Relaxed structures: Amm2 BaTiO3(010) on F-43m CdS(110)

1 cell of BaTiO3(010) on 1 of CdS(110), with [100] along [1-10]; the film is strained by +4.4% and +3.1% in the plane and −1.1% along its normal. The learned potential PET-MAD placed the film on the substrate, for up to three pairs of terminations. DFT then relaxed up to 6 Å on each side of the interface, with the rest of the substrate held and the rest of the film rigid, and the same atoms of each slab alone.

The interface (7 Ba, 11 Cd, 21 O, 11 S and 7 Ti atoms), relaxed in r2SCAN+rVV10:
57
Lattice="4.1451 0 0 0 5.862 0 0 0 56" pbc="T T F"
S 2.08 1.59 7.511
Cd 0.007 0.443 8.159
Cd 2.078 2.965 9.608
S 0.005 4.418 9.777
S 2.076 1.511 11.748
Cd 0.003 0.048 11.842
Cd 2.072 2.931 13.852
S 0 4.396 13.852
Cd 0 0 15.925
S 2.072 1.466 15.925
Cd 2.072 2.931 17.998
S 0 4.396 17.998
Cd 0 0 20.07
S 2.072 1.466 20.07
Cd 2.072 2.931 22.143
S 0 4.396 22.143
Cd 4.139 0.04 24.173
S 2.067 1.486 24.227
S 4.132 4.387 26.215
Cd 2.057 2.966 26.307
Cd 0.088 0.013 28.192
S 2.134 1.548 28.373
O 1.944 4.564 29.387
Ba 0.019 2.975 30.465
O 4.047 0.094 30.628
Ti 2.141 5.732 30.686
O 2.004 1.671 31.902
O 2.027 4.547 32.08
Ti 2.182 2.864 33.336
O 4.012 3.009 33.339
Ba 0.028 0.03 33.408
O 2.015 1.595 34.711
O 2.021 4.523 34.819
O 4.015 0.098 36.165
Ba 0.025 2.952 36.166
Ti 2.175 5.782 36.167
O 2.012 1.635 37.58
O 2.014 4.567 37.552
Ba 0.025 0.021 38.969
Ti 2.175 2.851 38.97
O 4.015 3.029 38.968
O 2.014 1.635 40.355
O 2.012 4.566 40.384
O 4.015 0.098 41.771
Ba 0.025 2.952 41.772
Ti 2.175 5.782 41.774
O 2.012 1.635 43.187
O 2.014 4.567 43.159
Ba 0.027 0.052 44.535
Ti 2.176 2.873 44.603
O 4.008 3.019 44.6
O 2.019 4.551 45.84
O 1.997 1.718 46.06
O 4.017 0.178 47.318
Ti 2.15 5.667 47.264
Ba 0.019 3.013 47.457
O 2.024 4.437 48.482

The strained slab of Amm2 BaTiO3(010) alone (7 Ba, 21 O and 7 Ti atoms), relaxed in r2SCAN+rVV10:
35
Lattice="4.1451 0 0 0 5.862 0 0 0 33.6" pbc="T T F"
O 2.03 4.482 7.3
Ba 0.01 3.062 8.308
O 4.024 0.191 8.485
Ti 2.15 5.707 8.527
O 2.004 1.761 9.674
O 2.03 4.588 9.949
Ba 0.024 0.072 11.241
Ti 2.182 2.892 11.157
O 4.016 3.04 11.158
O 2.016 1.611 12.519
O 2.022 4.543 12.657
O 4.015 0.123 13.996
Ba 0.025 2.978 13.997
Ti 2.175 5.808 13.999
O 2.012 1.66 15.412
O 2.014 4.593 15.384
Ba 0.025 0.047 16.801
Ti 2.175 2.877 16.802
O 4.015 3.054 16.8
O 2.014 1.661 18.187
O 2.012 4.591 18.216
O 4.015 0.123 19.603
Ba 0.025 2.978 19.604
Ti 2.175 5.808 19.605
O 2.012 1.66 21.019
O 2.014 4.593 20.99
Ba 0.027 0.078 22.367
Ti 2.175 2.898 22.435
O 4.008 3.045 22.432
O 2.019 4.576 23.672
O 1.997 1.744 23.892
O 4.017 0.204 25.149
Ti 2.15 5.693 25.096
Ba 0.019 3.038 25.289
O 2.024 4.463 26.314
